Relaxed structures from a DFT study of an adatom of Ni on free-standing monolayer 2H-WSe2

They can include metastable forms and reference structures, such as a clean host or a free molecule. Learned potentials proposed many of the starting structures, and made any amorphous part.

A slab (NiSe72W36, charge -1, net moment 1 μB), relaxed in r2SCAN+rVV10:
109
Lattice="19.7951 0 0 -9.8975 17.143 0 0 0 19" pbc="T T F"
Se 6.595 1.899 7.73
Se 9.902 1.899 7.73
Se -1.65 4.812 7.734
Se 4.94 4.752 7.732
Se 8.248 4.758 7.72
Se 11.556 4.751 7.732
Se -3.303 7.622 7.746
Se 0.005 7.622 7.746
Se 3.298 7.615 7.724
Se 6.598 7.616 7.716
Se 9.898 7.616 7.716
Se 13.198 7.615 7.723
Se -4.946 10.478 7.718
Se -1.649 10.477 7.721
Se 1.648 10.479 7.718
Se 4.948 10.478 7.723
Se 8.248 10.484 7.73
Se 11.548 10.478 7.722
Se -6.596 13.33 7.747
Se -3.298 13.333 7.722
Se 0 13.333 7.722
Se 3.298 13.33 7.748
Se -8.208 16.161 7.736
Se -1.649 16.184 7.721
Se 4.91 16.162 7.737
Se 3.284 1.892 7.779
Se 13.213 1.892 7.779
Se 14.859 4.749 7.777
Se 1.638 4.75 7.778
Se 6.601 13.353 7.776
Se 9.895 13.352 7.775
Se -4.946 16.19 7.751
Se 1.648 16.189 7.751
Se -0.026 1.896 7.945
Se 16.526 1.895 7.947
Se 8.25 16.238 7.962
W 4.962 2.853 9.408
W 8.249 2.854 9.387
W 11.535 2.853 9.407
W -3.282 5.743 9.438
W -0.017 5.742 9.438
W 3.31 5.727 9.405
W 6.596 5.713 9.384
W 9.9 5.713 9.383
W 13.187 5.727 9.404
W -4.96 8.587 9.391
W -1.649 8.591 9.398
W 1.661 8.588 9.391
W 4.951 8.57 9.383
W 8.248 8.567 9.381
W 11.545 8.57 9.382
W -6.59 11.413 9.392
W -3.297 11.429 9.386
W -0.001 11.429 9.387
W 3.291 11.414 9.393
W 6.589 11.416 9.402
W 9.908 11.415 9.401
W -8.214 14.282 9.442
W -4.931 14.274 9.402
W -1.649 14.281 9.389
W 1.632 14.274 9.403
W 4.915 14.283 9.443
W -6.587 17.104 9.444
W -3.28 17.136 9.396
W -0.017 17.136 9.396
W 3.288 17.105 9.444
W 1.693 2.882 9.472
W 14.804 2.882 9.471
W 8.249 14.233 9.468
W -1.647 3.105 9.563
W -9.672 17.036 9.559
W 6.376 17.034 9.558
Ni 18.146 0.951 10.466
Se 8.248 4.764 11.046
Se 6.601 7.616 11.045
Se 9.895 7.616 11.045
Se 3.355 1.898 11.1
Se 6.616 1.901 11.06
Se 9.881 1.901 11.06
Se 13.142 1.898 11.1
Se 1.677 4.814 11.098
Se 4.962 4.767 11.062
Se 11.534 4.767 11.061
Se 14.82 4.814 11.097
Se 3.31 7.635 11.058
Se 13.187 7.634 11.057
Se -3.313 7.669 11.068
Se 0.014 7.669 11.068
Se -4.942 10.48 11.058
Se -1.649 10.49 11.057
Se 1.643 10.48 11.058
Se 4.941 10.46 11.058
Se 8.248 10.458 11.056
Se 11.556 10.459 11.058
Se -6.561 13.295 11.074
Se -3.286 13.323 11.06
Se -0.013 13.323 11.06
Se 3.262 13.295 11.074
Se 6.568 13.284 11.095
Se 9.928 13.283 11.095
Se -4.9 16.173 11.075
Se -1.649 16.178 11.063
Se 1.602 16.173 11.075
Se -1.65 4.937 11.209
Se -8.104 16.1 11.215
Se 4.805 16.101 11.215
Se 0.153 2.015 11.284
Se 16.345 2.016 11.283
Se 8.25 15.999 11.28

A slab (NiSe72W36, charge -1, net moment 1 μB), relaxed in rev-vdW-DF2:
109
Lattice="19.8263 0 0 -9.9132 17.1701 0 0 0 19" pbc="T T F"
Se 6.604 1.901 7.708
Se 9.918 1.901 7.707
Se -1.653 4.814 7.719
Se 4.945 4.758 7.709
Se 8.261 4.766 7.697
Se 11.577 4.757 7.709
Se -3.308 7.631 7.727
Se 0.004 7.631 7.727
Se 3.302 7.628 7.702
Se 6.608 7.628 7.693
Se 9.914 7.628 7.692
Se 13.22 7.627 7.701
Se -4.954 10.495 7.696
Se -1.652 10.493 7.701
Se 1.65 10.495 7.696
Se 4.955 10.496 7.7
Se 8.261 10.503 7.707
Se 11.567 10.495 7.699
Se -6.608 13.353 7.727
Se -3.304 13.355 7.702
Se 0 13.355 7.702
Se 3.303 13.354 7.728
Se -8.226 16.189 7.72
Se -4.957 16.217 7.732
Se -1.652 16.21 7.699
Se 1.654 16.217 7.732
Se 4.921 16.19 7.721
Se 3.286 1.896 7.76
Se 13.237 1.896 7.759
Se 1.638 4.756 7.758
Se 14.884 4.755 7.757
Se 6.609 13.376 7.758
Se 9.912 13.376 7.757
Se -0.031 1.896 7.938
Se 16.557 1.895 7.94
Se 8.262 16.269 7.954
W 4.97 2.858 9.402
W 8.261 2.859 9.38
W 11.553 2.857 9.402
W -3.29 5.749 9.437
W -0.016 5.75 9.437
W 3.315 5.736 9.399
W 6.604 5.721 9.376
W 9.917 5.722 9.376
W 13.207 5.736 9.399
W -1.652 8.603 9.395
W 1.663 8.602 9.386
W 4.959 8.584 9.376
W 8.261 8.581 9.373
W 11.563 8.583 9.375
W 14.858 8.601 9.386
W -6.6 11.432 9.387
W -3.304 11.448 9.382
W 0 11.448 9.382
W 3.295 11.433 9.388
W 6.598 11.433 9.396
W 9.924 11.432 9.396
W -8.226 14.306 9.442
W -4.939 14.296 9.399
W -1.652 14.305 9.384
W 1.635 14.297 9.4
W 4.92 14.307 9.442
W -6.601 17.133 9.444
W 3.296 17.135 9.445
W -3.285 17.163 9.391
W -0.019 17.163 9.391
W 1.697 2.889 9.472
W 14.826 2.889 9.471
W 8.261 14.253 9.467
W -1.649 3.11 9.571
W -9.686 17.061 9.567
W 6.384 17.058 9.567
Ni 18.175 0.951 10.499
Se 3.363 1.903 11.116
Se 6.627 1.904 11.071
Se 9.896 1.904 11.071
Se 13.16 1.904 11.116
Se 1.682 4.825 11.113
Se 4.97 4.775 11.073
Se 8.261 4.772 11.053
Se 11.552 4.775 11.072
Se 14.84 4.825 11.113
Se 3.316 7.648 11.068
Se 6.612 7.628 11.054
Se 9.91 7.628 11.053
Se 13.206 7.647 11.068
Se -3.32 7.682 11.081
Se 0.015 7.682 11.081
Se -4.95 10.496 11.07
Se -1.652 10.507 11.068
Se 1.646 10.497 11.071
Se 4.948 10.475 11.069
Se 8.261 10.474 11.066
Se 11.574 10.474 11.069
Se -6.569 13.315 11.088
Se -3.291 13.344 11.072
Se -0.014 13.345 11.072
Se 3.265 13.315 11.089
Se 6.576 13.301 11.109
Se 9.946 13.3 11.108
Se -4.907 16.2 11.088
Se -1.652 16.204 11.076
Se 1.603 16.2 11.088
Se -1.653 4.947 11.23
Se -8.113 16.123 11.238
Se 4.809 16.124 11.238
Se 0.167 2.027 11.308
Se 16.357 2.029 11.308
Se 8.264 16.007 11.303
